Relaxed structures: MgGaN

In MgGaN, a fraction x of the N atoms was replaced by P. Every composition used one cell of 12 atoms with 4 of these sites, and the atoms and the lattice relaxed.

MgGaN (P4/nmm), relaxed in r2SCAN (our DFT code):
{"group": "P4/nmm", "origin": 2, "cell": {"a": 3.175, "c": 7.446}, "sites": [["Ga", "2c", 0.25, 0.25, 0.5909], ["Mg", "2c", 0.25, 0.25, 0.1269], ["N", "2c", 0.25, 0.25, 0.84]]}

MgGaN (P4/nmm), relaxed in AM05 (VASP):
{"group": "P4/nmm", "origin": 2, "cell": {"a": 3.168, "c": 7.451}, "sites": [["Ga", "2c", 0.25, 0.25, 0.4087], ["Mg", "2c", 0.25, 0.25, 0.8719], ["N", "2c", 0.25, 0.25, 0.1598]]}

MgGaN (P4/nmm), relaxed in BEEF-vdW (VASP):
{"group": "P4/nmm", "origin": 2, "cell": {"a": 3.214, "c": 7.567}, "sites": [["Ga", "2c", 0.25, 0.25, 0.4079], ["Mg", "2c", 0.25, 0.25, 0.8729], ["N", "2c", 0.25, 0.25, 0.1586]]}

MgGaN (P4/nmm), relaxed in r2SCAN+D4 (our DFT code):
{"group": "P4/nmm", "origin": 2, "cell": {"a": 3.161, "c": 7.426}, "sites": [["Ga", "2c", 0.25, 0.25, 0.4092], ["Mg", "2c", 0.25, 0.25, 0.873], ["N", "2c", 0.25, 0.25, 0.1598]]}

MgGaN (P4/nmm), relaxed in HSE06 (our DFT code):
{"group": "P4/nmm", "origin": 2, "cell": {"a": 3.171, "c": 7.49}, "sites": [["Ga", "2c", 0.25, 0.25, 0.5929], ["Mg", "2c", 0.25, 0.25, 0.1255], ["N", "2c", 0.25, 0.25, 0.8404]]}

MgGaN (P4/nmm), relaxed in LDA (CP2K):
{"group": "P4/nmm", "origin": 2, "cell": {"a": 3.156, "c": 7.42}, "sites": [["Ga", "2c", 0.25, 0.25, 0.4108], ["Mg", "2c", 0.25, 0.25, 0.8709], ["N", "2c", 0.25, 0.25, 0.1607]]}

Mg4Ga4PN3 (I4mm), unstable to distortion according to a learned potential, relaxed in PBEsol (our DFT code):
{"group": "I4mm", "cell": {"a": 4.713, "c": 15.553}, "sites": [["Ga", "2a", 0, 0, 0.0161], ["Ga", "2a", 0, 0, 0.5556], ["Ga", "4b", 0, 0.5, 0.4513], ["Mg", "2a", 0, 0, 0.3252], ["Mg", "2a", 0, 0, 0.8139], ["Mg", "4b", 0, 0.5, 0.1955], ["N", "2a", 0, 0, 0.6753], ["N", "4b", 0, 0.5, 0.331], ["P", "2a", 0, 0, 0.1584]]}

Mg4Ga4PN3 (I4mm), unstable to distortion according to a learned potential, relaxed in BEEF-vdW (VASP):
{"group": "I4mm", "cell": {"a": 4.781, "c": 15.847}, "sites": [["Ga", "2a", 0, 0, 0.0165], ["Ga", "2a", 0, 0, 0.5582], ["Ga", "4b", 0, 0.5, 0.45], ["Mg", "2a", 0, 0, 0.3237], ["Mg", "2a", 0, 0, 0.8133], ["Mg", "4b", 0, 0.5, 0.1961], ["N", "2a", 0, 0, 0.6772], ["N", "4b", 0, 0.5, 0.3303], ["P", "2a", 0, 0, 0.1586]]}

Mg4Ga4PN3 (I4mm), unstable to distortion according to a learned potential, relaxed in HSE06 (our DFT code):
{"group": "I4mm", "cell": {"a": 4.718, "c": 15.681}, "sites": [["Ga", "2a", 0, 0, 0.0172], ["Ga", "2a", 0, 0, 0.5578], ["Ga", "4b", 0, 0.5, 0.4497], ["Mg", "2a", 0, 0, 0.3235], ["Mg", "2a", 0, 0, 0.8125], ["Mg", "4b", 0, 0.5, 0.1967], ["N", "2a", 0, 0, 0.6758], ["N", "4b", 0, 0.5, 0.3308], ["P", "2a", 0, 0, 0.1587]]}

Mg2Ga2PN (Imma), unstable to distortion according to a learned potential, relaxed in PBEsol (our DFT code):
{"group": "Imma", "cell": {"a": 4.853, "b": 4.987, "c": 16.108}, "sites": [["Ga", "4e", 0, 0.25, 0.4424], ["Ga", "4e", 0, 0.25, 0.9806], ["Mg", "4e", 0, 0.25, 0.1951], ["Mg", "4e", 0, 0.25, 0.6789], ["N", "4e", 0, 0.25, 0.3274], ["P", "4e", 0, 0.25, 0.8395]]}

Mg2Ga2PN (Imma), unstable to distortion according to a learned potential, relaxed in AM05 (VASP):
{"group": "Imma", "cell": {"a": 4.86, "b": 4.985, "c": 16.09}, "sites": [["Ga", "4e", 0, 0.25, 0.0199], ["Ga", "4e", 0, 0.25, 0.5576], ["Mg", "4e", 0, 0.25, 0.3215], ["Mg", "4e", 0, 0.25, 0.8049], ["N", "4e", 0, 0.25, 0.6723], ["P", "4e", 0, 0.25, 0.1607]]}

Mg2Ga2PN (Imma), unstable to distortion according to a learned potential, relaxed in BEEF-vdW (VASP):
{"group": "Imma", "cell": {"a": 4.881, "b": 5.085, "c": 16.558}, "sites": [["Ga", "4e", 0, 0.25, 0.4806], ["Ga", "4e", 0, 0.25, 0.9377], ["Mg", "4e", 0, 0.25, 0.1832], ["Mg", "4e", 0, 0.25, 0.6954], ["N", "4e", 0, 0.25, 0.8245], ["P", "4e", 0, 0.25, 0.3407]]}

Mg2Ga2PN (Imma), unstable to distortion according to a learned potential, relaxed in HSE06 (our DFT code):
{"group": "Imma", "cell": {"a": 4.816, "b": 5.034, "c": 16.375}, "sites": [["Ga", "4e", 0, 0.25, 0.4799], ["Ga", "4e", 0, 0.25, 0.9381], ["Mg", "4e", 0, 0.25, 0.1827], ["Mg", "4e", 0, 0.25, 0.6961], ["N", "4e", 0, 0.25, 0.8256], ["P", "4e", 0, 0.25, 0.3406]]}

Mg2Ga2PN (Imma), unstable to distortion according to a learned potential, relaxed in LDA (CP2K):
{"group": "Imma", "cell": {"a": 4.87, "b": 4.949, "c": 15.919}, "sites": [["Ga", "4e", 0, 0.25, 0.0194], ["Ga", "4e", 0, 0.25, 0.5547], ["Mg", "4e", 0, 0.25, 0.3251], ["Mg", "4e", 0, 0.25, 0.8055], ["N", "4e", 0, 0.25, 0.6708], ["P", "4e", 0, 0.25, 0.1616]]}

Mg4Ga4P3N (I4mm), unstable to distortion according to a learned potential, relaxed in PBEsol (our DFT code):
{"group": "I4mm", "cell": {"a": 5.046, "c": 16.527}, "sites": [["Ga", "2a", 0, 0, 0.4739], ["Ga", "2a", 0, 0, 0.9479], ["Ga", "4b", 0, 0.5, 0.0224], ["Mg", "2a", 0, 0, 0.1765], ["Mg", "2a", 0, 0, 0.709], ["Mg", "4b", 0, 0.5, 0.3277], ["N", "2a", 0, 0, 0.8351], ["P", "2a", 0, 0, 0.3339], ["P", "4b", 0, 0.5, 0.1618]]}

Mg4Ga4P3N (I4mm), unstable to distortion according to a learned potential, relaxed in BEEF-vdW (VASP):
{"group": "I4mm", "cell": {"a": 5.122, "c": 16.885}, "sites": [["Ga", "2a", 0, 0, 0.4742], ["Ga", "2a", 0, 0, 0.9444], ["Ga", "4b", 0, 0.5, 0.025], ["Mg", "2a", 0, 0, 0.1805], ["Mg", "2a", 0, 0, 0.7076], ["Mg", "4b", 0, 0.5, 0.324], ["N", "2a", 0, 0, 0.8327], ["P", "2a", 0, 0, 0.3359], ["P", "4b", 0, 0.5, 0.1633]]}

Mg4Ga4P3N (I4mm), unstable to distortion according to a learned potential, relaxed in HSE06 (our DFT code):
{"group": "I4mm", "cell": {"a": 5.072, "c": 16.708}, "sites": [["Ga", "2a", 0, 0, 0.4725], ["Ga", "2a", 0, 0, 0.9447], ["Ga", "4b", 0, 0.5, 0.0265], ["Mg", "2a", 0, 0, 0.1777], ["Mg", "2a", 0, 0, 0.7085], ["Mg", "4b", 0, 0.5, 0.3242], ["N", "2a", 0, 0, 0.8339], ["P", "2a", 0, 0, 0.3348], ["P", "4b", 0, 0.5, 0.1633]]}

MgGaP (P4/nmm), relaxed in PBEsol (our DFT code):
{"group": "P4/nmm", "origin": 2, "cell": {"a": 3.666, "c": 8.49}, "sites": [["Ga", "2c", 0.25, 0.25, 0.4473], ["Mg", "2c", 0.25, 0.25, 0.8596], ["P", "2c", 0.25, 0.25, 0.1745]]}

MgGaP (P4/nmm), relaxed in BEEF-vdW (VASP):
{"group": "P4/nmm", "origin": 2, "cell": {"a": 3.718, "c": 8.706}, "sites": [["Ga", "2c", 0.25, 0.25, 0.4421], ["Mg", "2c", 0.25, 0.25, 0.8647], ["P", "2c", 0.25, 0.25, 0.1732]]}

MgGaP (P4/nmm), relaxed in r2SCAN+D4 (our DFT code):
{"group": "P4/nmm", "origin": 2, "cell": {"a": 3.664, "c": 8.526}, "sites": [["Ga", "2c", 0.25, 0.25, 0.4444], ["Mg", "2c", 0.25, 0.25, 0.8623], ["P", "2c", 0.25, 0.25, 0.1749]]}

MgGaP (P4/nmm), relaxed in HSE06 (our DFT code):
{"group": "P4/nmm", "origin": 2, "cell": {"a": 3.686, "c": 8.62}, "sites": [["Ga", "2c", 0.25, 0.25, 0.4391], ["Mg", "2c", 0.25, 0.25, 0.8625], ["P", "2c", 0.25, 0.25, 0.173]]}

MgGaP (P4/nmm), relaxed in LDA (CP2K):
{"group": "P4/nmm", "origin": 2, "cell": {"a": 3.657, "c": 8.439}, "sites": [["Ga", "2c", 0.25, 0.25, 0.4494], ["Mg", "2c", 0.25, 0.25, 0.8572], ["P", "2c", 0.25, 0.25, 0.1754]]}
